Relaxed structures from a DFT study of MoO(H2O)(NH2) adsorbed on Mo/N-terminated β-Mo2N(001)

They can include metastable forms and reference structures, such as a clean host or a free molecule. Learned potentials proposed many of the starting structures, and made any amorphous part.

A slab (H4Mo73N37O2), relaxed in rev-vdW-DF2 with the first 72 atoms held:
116
Lattice="12.0037 0 0 -3.0009 9.0027 0 0 0 27.5" pbc="T T F"
Mo 1.511 1.5 6
Mo 7.512 1.5 6
Mo -1.49 4.501 6
Mo 4.511 4.501 6
Mo 1.51 7.502 6
Mo 7.512 7.502 6
N 0.01 0 6.094
N 6.012 0 6.094
N 3.011 3.001 6.094
N 9.013 3.001 6.094
N 0.01 6.002 6.094
N 6.012 6.002 6.094
Mo 4.511 1.5 6.189
Mo 10.513 1.5 6.189
Mo 1.511 4.501 6.189
Mo 7.512 4.501 6.189
Mo -1.49 7.502 6.189
Mo 4.511 7.502 6.189
Mo 3.011 0 7.997
Mo 9.013 0 7.997
Mo 0.01 3.001 7.997
Mo 6.012 3.001 7.997
Mo 3.011 6.002 7.997
Mo 9.013 6.002 7.997
N 1.511 1.5 8.091
N 7.512 1.5 8.091
N -1.49 4.501 8.091
N 4.511 4.501 8.091
N 1.51 7.502 8.091
N 7.512 7.502 8.091
Mo 0.01 0 8.185
Mo 6.012 0 8.185
Mo 3.011 3.001 8.185
Mo 9.013 3.001 8.185
Mo 0.01 6.002 8.185
Mo 6.012 6.002 8.185
Mo 4.511 1.5 9.993
Mo 10.513 1.5 9.993
Mo 1.511 4.501 9.993
Mo 7.512 4.501 9.993
Mo -1.49 7.502 9.993
Mo 4.511 7.502 9.993
N 3.011 0 10.088
N 9.013 0 10.088
N 0.01 3.001 10.088
N 6.012 3.001 10.088
N 3.011 6.002 10.088
N 9.013 6.002 10.088
Mo 1.511 1.5 10.182
Mo 7.512 1.5 10.182
Mo -1.49 4.501 10.182
Mo 4.511 4.501 10.182
Mo 1.51 7.502 10.182
Mo 7.512 7.502 10.182
Mo 0.01 0 11.99
Mo 6.012 0 11.99
Mo 3.011 3.001 11.99
Mo 9.013 3.001 11.99
Mo 0.01 6.002 11.99
Mo 6.012 6.002 11.99
N 4.511 1.5 12.084
N 10.513 1.5 12.084
N 1.511 4.501 12.084
N 7.512 4.501 12.084
N -1.49 7.502 12.084
N 4.511 7.502 12.084
Mo 3.011 0 12.178
Mo 9.013 0 12.178
Mo 0.01 3.001 12.178
Mo 6.012 3.001 12.178
Mo 3.011 6.002 12.178
Mo 9.013 6.002 12.178
N 0.006 0.001 14.047
N -0.007 6.02 14.046
N 6.022 5.978 14.05
Mo 1.503 1.528 14.124
N 2.997 3.01 14.053
N 9.009 2.995 14.054
Mo 1.535 7.5 14.13
Mo 7.523 7.493 14.15
N 3.022 8.993 14.057
Mo 4.5 1.492 14.249
Mo 7.516 1.474 14.159
Mo -1.504 4.513 14.15
Mo 1.508 4.519 14.249
Mo 4.493 4.492 14.158
Mo 4.509 7.481 14.249
Mo 10.512 1.5 14.255
Mo 7.56 4.539 14.255
Mo -1.544 7.462 14.252
Mo 9.019 -0.001 15.988
Mo 11.97 0.006 16.042
Mo 0.008 3.001 15.978
Mo 6.027 3.003 16.042
Mo 9.069 3.012 16.049
Mo 0.025 5.961 16.035
Mo 3.01 6.006 15.986
Mo 9.01 6 15.982
Mo 6.011 6.063 16.04
Mo -0.007 8.992 16.049
Mo 5.93 0.085 16.112
Mo 3.111 2.925 16.123
N 1.448 1.531 16.249
N 7.59 1.489 16.284
N -1.488 4.523 16.344
N 4.521 4.57 16.284
N 1.523 7.454 16.262
N 7.528 7.498 16.345
Mo 4.458 1.488 17.801
O 3.15 0.16 18.042
N 5.942 2.946 18.199
H 6.818 2.643 18.639
H 5.681 3.853 18.601
H 3.404 0.696 19.931
O 4.133 1.344 20.082
H 3.723 2.139 20.466

A slab (H4Mo73N37O2), relaxed in rev-vdW-DF2 with the first 72 atoms held:
116
Lattice="12.0037 0 0 -3.0009 9.0027 0 0 0 27.5" pbc="T T F"
Mo 1.511 1.5 6
Mo 7.512 1.5 6
Mo -1.49 4.501 6
Mo 4.511 4.501 6
Mo 1.51 7.502 6
Mo 7.512 7.502 6
N 0.01 0 6.094
N 6.012 0 6.094
N 3.011 3.001 6.094
N 9.013 3.001 6.094
N 0.01 6.002 6.094
N 6.012 6.002 6.094
Mo 4.511 1.5 6.189
Mo 10.513 1.5 6.189
Mo 1.511 4.501 6.189
Mo 7.512 4.501 6.189
Mo -1.49 7.502 6.189
Mo 4.511 7.502 6.189
Mo 3.011 0 7.997
Mo 9.013 0 7.997
Mo 0.01 3.001 7.997
Mo 6.012 3.001 7.997
Mo 3.011 6.002 7.997
Mo 9.013 6.002 7.997
N 1.511 1.5 8.091
N 7.512 1.5 8.091
N -1.49 4.501 8.091
N 4.511 4.501 8.091
N 1.51 7.502 8.091
N 7.512 7.502 8.091
Mo 0.01 0 8.185
Mo 6.012 0 8.185
Mo 3.011 3.001 8.185
Mo 9.013 3.001 8.185
Mo 0.01 6.002 8.185
Mo 6.012 6.002 8.185
Mo 4.511 1.5 9.993
Mo 10.513 1.5 9.993
Mo 1.511 4.501 9.993
Mo 7.512 4.501 9.993
Mo -1.49 7.502 9.993
Mo 4.511 7.502 9.993
N 3.011 0 10.088
N 9.013 0 10.088
N 0.01 3.001 10.088
N 6.012 3.001 10.088
N 3.011 6.002 10.088
N 9.013 6.002 10.088
Mo 1.511 1.5 10.182
Mo 7.512 1.5 10.182
Mo -1.49 4.501 10.182
Mo 4.511 4.501 10.182
Mo 1.51 7.502 10.182
Mo 7.512 7.502 10.182
Mo 0.01 0 11.99
Mo 6.012 0 11.99
Mo 3.011 3.001 11.99
Mo 9.013 3.001 11.99
Mo 0.01 6.002 11.99
Mo 6.012 6.002 11.99
N 4.511 1.5 12.084
N 10.513 1.5 12.084
N 1.511 4.501 12.084
N 7.512 4.501 12.084
N -1.49 7.502 12.084
N 4.511 7.502 12.084
Mo 3.011 0 12.178
Mo 9.013 0 12.178
Mo 0.01 3.001 12.178
Mo 6.012 3.001 12.178
Mo 3.011 6.002 12.178
Mo 9.013 6.002 12.178
N 9.019 2.994 14.025
N 0.009 6 14.049
N 6.013 6.004 14.019
N 5.996 0.008 14.057
Mo 7.507 1.541 14.143
N 3.014 3.004 14.063
Mo -1.474 4.475 14.052
Mo 7.49 7.497 14.123
N -2.978 8.987 14.052
Mo 1.523 1.489 14.167
Mo 4.546 4.513 14.168
Mo 1.489 7.512 14.169
Mo -1.425 7.564 14.233
Mo 4.479 1.481 14.254
Mo 10.513 1.487 14.254
Mo 1.504 4.494 14.261
Mo 7.487 4.463 14.264
Mo 4.511 7.521 14.253
Mo 0.021 0.041 16.047
Mo 9.006 0 15.963
Mo 0.016 3.012 15.965
Mo 2.985 6.003 15.97
Mo 0.001 9.001 15.992
Mo 3.022 8.98 16.046
Mo 2.978 3.007 16.059
Mo 6.075 3.092 16.07
Mo 0.059 6.031 16.051
Mo 6.021 5.96 16.131
Mo 8.967 2.959 16.155
N -1.434 4.501 16.163
Mo 8.936 5.903 16.163
N 7.503 7.578 16.244
N 7.477 1.462 16.292
N 4.448 4.512 16.301
N 1.523 1.5 16.356
N 1.515 7.531 16.361
Mo 7.754 4.673 17.872
O 8.937 3.206 18.13
N 6.159 6.019 18.291
H 6.377 6.95 18.662
H 5.346 5.66 18.801
H 9.107 4.129 19.896
O 8.498 4.892 20.044
H 9.069 5.679 20.118
